Relaxed surfaces of ZrZn2 (Fd-3m)

Miller indices refer to the conventional cell with roughly a = 7.3 Å. A slab's termination, or an adsorbate's site, needn't be the most stable one. Unless it was free, the lattice is the bulk crystal's, which may come from another functional.

A (111) slab (12 Zn and 6 Zr atoms, net moment 6.8 μB), relaxed in r2SCAN with the first 6 atoms held:
18
Lattice="5.2 0 0 -2.6 4.5033 0 0 0 26.1452" pbc="T T F"
Zn 1.3 0.751 11.746
Zn 0 3.002 11.746
Zn 2.6 3.002 11.746
Zr 3.9 0.751 13.338
Zn 1.3 2.252 13.869
Zr -1.3 3.753 14.399
Zn -1.3 2.261 7.56
Zn -2.592 4.499 7.56
Zn -0.008 4.499 7.56
Zr 1.3 2.252 9.029
Zn -1.3 3.753 9.676
Zr 3.9 0.751 10.113
Zn -0.005 1.499 15.997
Zn 2.605 1.499 15.997
Zn 1.3 3.758 15.997
Zr -1.3 3.753 17.549
Zn 3.9 0.751 18.231
Zr 1.3 2.252 18.514

A (311) slab (40 Zn and 20 Zr atoms, net moment 20.6 μB), relaxed in r2SCAN:
60
Lattice="5.2 0 0 0 17.2465 0 0 0 26.0865" pbc="T T F"
Zn 3.9 1.974 7.793
Zr 1.3 5.867 8.481
Zr 3.9 14.465 8.471
Zn 3.9 4.301 8.577
Zn 1.3 12.843 8.593
Zn 2.602 17.245 8.624
Zn 5.199 17.245 8.624
Zn 0.022 8.667 8.681
Zn 2.578 8.667 8.681
Zr 1.3 2.759 8.938
Zr 3.9 11.419 8.954
Zn 3.9 6.643 9.618
Zn 1.3 15.28 9.638
Zr 1.3 10.613 10.534
Zr 3.9 1.982 10.64
Zn 1.3 0.399 10.838
Zn 2.603 4.695 10.833
Zn 5.197 4.695 10.833
Zn 3.9 9.041 10.849
Zn 0.008 13.335 10.837
Zn 2.592 13.335 10.837
Zr 3.9 16.031 11.048
Zr 1.3 7.417 11.061
Zn 1.3 2.739 11.966
Zn 3.9 11.382 11.952
Zr 3.9 6.672 12.74
Zr 1.3 15.279 12.775
Zn 0.004 0.766 13.049
Zn 2.596 0.766 13.049
Zn 1.3 5.096 13.043
Zn 0.004 9.425 13.038
Zn 2.596 9.425 13.038
Zn 3.9 13.719 13.043
Zr 3.9 3.52 13.347
Zr 1.3 12.159 13.312
Zn 1.3 7.452 14.12
Zn 3.9 16.056 14.134
Zr 1.3 2.774 15.026
Zr 3.9 11.407 15.039
Zn 3.9 1.151 15.238
Zn 1.3 9.792 15.249
Zn 0.008 14.102 15.249
Zn 2.592 14.102 15.249
Zn 2.603 5.496 15.253
Zn 5.197 5.496 15.253
Zr 3.9 8.209 15.447
Zr 1.3 16.825 15.553
Zn 1.3 12.157 16.448
Zn 3.9 3.548 16.469
Zr 1.3 7.432 17.149
Zr 3.9 16.018 17.133
Zn 0.022 1.524 17.405
Zn 2.578 1.524 17.405
Zn 3.9 5.891 17.509
Zn 2.602 10.193 17.463
Zn 5.199 10.193 17.463
Zn 1.3 14.595 17.493
Zr 1.3 4.324 17.605
Zr 3.9 12.973 17.615
Zn 3.9 8.217 18.294

A (110) slab (32 Zn and 16 Zr atoms, net moment 16.8 μB), relaxed in r2SCAN:
48
Lattice="7.3539 0 0 0 10.4 0 0 0 25.4" pbc="T T F"
Zn 5.383 1.307 7.642
Zn 1.971 9.093 7.642
Zn 0 0 8.743
Zn 7.353 2.606 8.823
Zn 0.001 7.795 8.823
Zr 2.783 1.291 8.85
Zr 4.637 3.885 8.894
Zn 0 5.2 8.922
Zr 2.717 6.515 8.894
Zr 4.571 9.11 8.85
Zn 1.89 3.883 9.964
Zn 5.464 6.517 9.964
Zn 5.526 1.277 10.193
Zn 1.828 9.123 10.193
Zn 3.677 0 11.43
Zr 0.921 1.294 11.383
Zn 3.665 2.599 11.405
Zr 6.389 3.893 11.404
Zn 3.677 5.2 11.388
Zr 0.964 6.507 11.404
Zn 3.689 7.801 11.405
Zr 6.433 9.106 11.383
Zn 1.82 3.898 12.643
Zn 5.534 6.502 12.643
Zn 5.497 1.302 12.757
Zn 1.857 9.098 12.757
Zn 0 0 14.012
Zr 2.713 1.307 13.996
Zn 7.342 2.601 13.995
Zr 4.597 3.906 14.017
Zn 0 5.2 13.971
Zr 2.756 6.494 14.017
Zn 0.012 7.799 13.995
Zr 4.641 9.093 13.996
Zn 1.849 3.923 15.207
Zn 5.505 6.477 15.207
Zn 5.567 1.317 15.436
Zn 1.787 9.083 15.436
Zn 3.677 0 16.478
Zr 0.96 1.315 16.506
Zr 6.46 3.909 16.55
Zr 0.894 6.491 16.55
Zr 6.394 9.085 16.506
Zn 3.676 2.594 16.577
Zn 3.678 7.806 16.577
Zn 3.677 5.2 16.657
Zn 1.706 3.893 17.758
Zn 5.648 6.507 17.758

A (100) slab (24 Zn and 12 Zr atoms, net moment 12.1 μB), relaxed in r2SCAN:
36
Lattice="7.3539 0 0 0 7.3539 0 0 0 26.0309" pbc="T T F"
Zr 4.596 2.758 7.746
Zn 5.421 0.038 8.475
Zn 7.316 1.934 8.468
Zn 1.876 3.581 8.468
Zn 3.771 5.478 8.475
Zr 2.752 0.915 9.332
Zr 6.441 4.601 9.332
Zn 7.35 0.011 10.203
Zn 1.843 5.505 10.203
Zn 5.503 1.855 10.322
Zn 3.689 3.66 10.322
Zr 0.919 2.758 11.191
Zr 4.596 6.435 11.191
Zn 3.655 1.831 12.112
Zn 5.537 3.685 12.112
Zn 0.018 5.522 12.07
Zn 1.821 7.348 12.07
Zr 6.436 0.919 13.015
Zr 2.756 4.596 13.015
Zn 3.655 0.008 13.919
Zn 5.537 5.508 13.919
Zn 1.821 1.845 13.961
Zn 0.018 3.671 13.961
Zr 4.596 2.758 14.84
Zr 0.919 6.435 14.839
Zn 3.689 5.532 15.709
Zn 5.503 7.337 15.709
Zn 7.35 1.828 15.828
Zn 1.843 3.688 15.828
Zr 2.752 0.924 16.699
Zr 6.441 4.592 16.699
Zn 5.421 1.801 17.556
Zn 3.771 3.715 17.556
Zn 1.876 5.611 17.563
Zn 7.316 7.258 17.563
Zr 4.596 6.435 18.285

A (211) slab (56 Zn and 28 Zr atoms, net moment 28.6 μB), relaxed in r2SCAN:
84
Lattice="5.2 0 0 0 25.4748 0 0 0 25.5078" pbc="T T F"
Zn 0.005 0.031 7.636
Zn 2.595 0.031 7.636
Zn 3.9 4.132 8.227
Zn 3.9 16.853 8.242
Zr 1.3 2.709 8.321
Zn 1.3 23.358 8.311
Zr 1.3 5.75 8.378
Zr 1.3 15.496 8.389
Zr 1.3 18.489 8.405
Zn 1.3 10.578 8.512
Zn 0.001 8.474 8.996
Zn 2.599 8.474 8.996
Zn 0.013 21.231 9.025
Zn 2.587 21.231 9.025
Zn 1.3 12.797 9.607
Zr 3.9 1.58 9.734
Zn 3.9 6.362 9.662
Zn 3.9 19.1 9.668
Zr 3.9 23.852 9.742
Zr 3.9 11.129 9.776
Zr 3.9 14.331 9.812
Zn 1.3 0.032 9.854
Zn 2.61 4.238 10.518
Zn 5.19 4.238 10.518
Zn 2.614 16.982 10.538
Zn 5.186 16.982 10.538
Zr 1.3 6.865 11.181
Zn 3.9 8.497 11.243
Zr 1.3 19.603 11.213
Zr 1.3 22.857 11.235
Zn 1.3 2.137 11.296
Zr 1.3 10.127 11.285
Zn 1.3 14.846 11.272
Zn 3.9 21.228 11.261
Zn 2.612 0.017 12.044
Zn 5.188 0.017 12.044
Zn 0.005 12.731 11.988
Zn 2.595 12.731 11.988
Zr 3.9 5.821 12.74
Zr 3.9 15.382 12.747
Zr 3.9 2.67 12.768
Zn 1.3 4.246 12.754
Zn 3.9 10.618 12.755
Zn 1.3 16.983 12.754
Zr 3.9 18.584 12.761
Zn 3.9 23.348 12.753
Zn 2.612 8.475 13.464
Zn 5.188 8.475 13.464
Zn 0.005 21.235 13.52
Zn 2.595 21.235 13.52
Zn 1.3 6.354 14.212
Zn 3.9 12.738 14.247
Zn 1.3 19.12 14.236
Zr 1.3 23.839 14.223
Zr 1.3 1.627 14.327
Zr 1.3 11.109 14.273
Zr 1.3 14.364 14.295
Zn 3.9 25.469 14.265
Zn 2.61 4.254 14.989
Zn 5.19 4.254 14.989
Zn 2.614 16.984 14.97
Zn 5.186 16.984 14.97
Zn 1.3 8.46 15.654
Zr 3.9 19.635 15.696
Zr 3.9 22.838 15.732
Zn 3.9 2.129 15.846
Zr 3.9 6.912 15.774
Zr 3.9 10.114 15.766
Zn 3.9 14.867 15.84
Zn 1.3 21.17 15.901
Zn 0.001 0.018 16.512
Zn 2.599 0.018 16.512
Zn 0.013 12.735 16.483
Zn 2.587 12.735 16.483
Zn 1.3 23.388 16.996
Zr 1.3 2.742 17.129
Zr 1.3 15.478 17.103
Zr 1.3 18.471 17.119
Zr 1.3 5.782 17.187
Zn 1.3 10.608 17.197
Zn 3.9 4.359 17.28
Zn 3.9 17.113 17.265
Zn 0.005 8.46 17.872
Zn 2.595 8.46 17.872

A (331) slab (28 Zn and 14 Zr atoms, net moment 15.3 μB), relaxed in r2SCAN with the first 15 atoms held:
42
Lattice="5.2 0 0 2.6 11.3332 0 0 0 26.8098" pbc="T T F"
Zr 1.3 5.667 11.507
Zn 6.5 10.438 11.718
Zr 3.9 3.877 11.929
Zn 2.6 1.193 12.561
Zn 5.2 1.193 12.561
Zn 3.9 6.86 12.561
Zr 3.9 9.842 13.194
Zn 1.3 3.281 13.405
Zr 6.5 8.053 13.616
Zn 2.6 5.368 14.248
Zn 5.2 5.368 14.248
Zn 6.5 11.035 14.248
Zr 3.9 2.684 14.881
Zn 3.9 7.456 15.092
Zr 1.3 0.895 15.303
Zn 2.608 11.323 7.656
Zn 5.192 11.323 7.656
Zr 3.9 8.653 8.256
Zn 1.3 2.111 8.416
Zr 6.5 6.833 8.698
Zn 6.5 9.724 9.122
Zn 2.596 4.161 9.225
Zn 5.204 4.16 9.225
Zr 3.9 1.515 9.762
Zn 3.9 6.244 9.92
Zr 3.9 10.993 10.259
Zn 1.3 2.661 10.927
Zn 2.602 8.334 10.899
Zn 5.198 8.334 10.899
Zn 1.3 3.845 15.892
Zn 2.604 9.531 15.928
Zn 5.196 9.531 15.928
Zr 6.5 6.869 16.544
Zn 3.9 0.306 16.698
Zr 3.9 5.098 16.987
Zn 2.6 2.408 17.671
Zn 5.2 2.408 17.671
Zn 3.9 8.012 17.723
Zr 3.9 11.005 18.179
Zn 1.3 4.632 18.314
Zr 6.5 9.266 18.543
Zn 3.9 0.705 19.195

A (210) slab (28 Zn and 14 Zr atoms, net moment 14.8 μB), relaxed in r2SCAN with the first 16 atoms held:
42
Lattice="7.3539 0 0 -3.677 8.2219 0 0 0 26.5107" pbc="T T F"
Zr -0.919 6.166 11.2
Zn 1.838 0.822 11.611
Zn 3.677 4.933 11.611
Zr 0.919 3.7 12.022
Zn 3.677 2.467 12.433
Zn 1.838 6.578 12.433
Zr 6.435 1.233 12.844
Zn 3.677 0 13.255
Zn -1.838 4.111 13.255
Zr -2.758 6.989 13.666
Zn 1.838 1.644 14.078
Zn 0 5.755 14.078
Zr 2.758 4.522 14.489
Zn 0 3.289 14.9
Zn 1.838 7.4 14.9
Zr 4.596 2.055 15.311
Zn 1.961 5.056 7.618
Zr 2.77 7.82 8.096
Zn 5.362 2.427 8.412
Zn 0.013 6.62 8.389
Zr 4.566 5.382 8.781
Zn -0.023 4.116 9.08
Zn -1.815 8.174 9.129
Zr 2.719 2.879 9.533
Zn 0.033 1.66 9.922
Zn 1.837 5.759 10.054
Zr 4.606 0.414 10.359
Zn 5.521 3.308 10.813
Zn 3.676 7.411 10.819
Zn -0.021 0.812 15.697
Zn -1.821 4.926 15.68
Zr -0.992 7.807 16.09
Zn 1.776 2.521 16.647
Zn 3.653 6.537 16.57
Zr 0.937 5.365 16.966
Zn 5.531 0.024 17.423
Zn 3.703 4.079 17.351
Zr -0.964 2.845 17.675
Zn 3.654 1.64 18.105
Zn -1.766 5.689 18.12
Zr 0.906 0.352 18.412
Zn -0.104 7.455 18.79
